Relaxed crystal structures

GdPdSn (Pnma), relaxed in r2SCAN:
{"group": "Pnma", "cell": {"a": 7.311, "b": 4.646, "c": 7.941}, "sites": [["Gd", "4c", -0.0109, 0.25, 0.2047], ["Pd", "4c", 0.2022, 0.25, 0.5838], ["Sn", "4c", 0.3081, 0.25, 0.912]]}

GdPdP (Pnma), relaxed in r2SCAN:
{"group": "Pnma", "cell": {"a": 7.023, "b": 4.058, "c": 7.737}, "sites": [["Gd", "4c", 0.0266, 0.25, 0.6909], ["Pd", "4c", 0.155, 0.25, 0.0621], ["P", "4c", 0.2544, 0.25, 0.3809]]}

Gd3Pd2P4 (R-3m), relaxed in r2SCAN:
{"group": "R-3m", "cell": {"a": 4.004, "c": 39.746}, "sites": [["Gd", "3a", 0, 0, 0], ["Gd", "6c", 0, 0, 0.4171], ["P", "6c", 0, 0, 0.2912], ["P", "6c", 0, 0, 0.1274], ["Pd", "6c", 0, 0, 0.1883]]}

Gd2PdN2 (I4/mmm), relaxed in r2SCAN:
{"group": "I4/mmm", "cell": {"a": 3.497, "c": 12.772}, "sites": [["Pd", "2a", 0, 0, 0], ["N", "4e", 0, 0, 0.165], ["Gd", "4e", 0, 0, 0.3458]]}

Gd2PdN2 (I4/mmm), relaxed in PBE:
{"group": "I4/mmm", "cell": {"a": 3.513, "c": 12.801}, "sites": [["Pd", "2a", 0, 0, 0], ["N", "4e", 0, 0, 0.1648], ["Gd", "4e", 0, 0, 0.3455]]}

GdPdN (P4/nmm), relaxed in PBE:
{"group": "P4/nmm", "origin": 2, "cell": {"a": 3.468, "c": 7.886}, "sites": [["Pd", "2c", 0.25, 0.25, 0.0927], ["N", "2c", 0.25, 0.25, 0.3624], ["Gd", "2c", 0.25, 0.25, 0.6602]]}

Gd3Pd2N3 (I4/mmm), relaxed in PBE:
{"group": "I4/mmm", "cell": {"a": 3.487, "c": 21.096}, "sites": [["N", "2a", 0, 0, 0], ["Gd", "2b", 0, 0, 0.5], ["Pd", "4e", 0, 0, 0.0986], ["N", "4e", 0, 0, 0.1981], ["Gd", "4e", 0, 0, 0.3084]]}

GdPdSi (Pnma), relaxed in r2SCAN:
{"group": "Pnma", "cell": {"a": 7.104, "b": 4.334, "c": 7.479}, "sites": [["Gd", "4c", -0.0029, 0.25, 0.2036], ["Pd", "4c", 0.1923, 0.25, 0.5818], ["Si", "4c", 0.3032, 0.25, 0.9106]]}
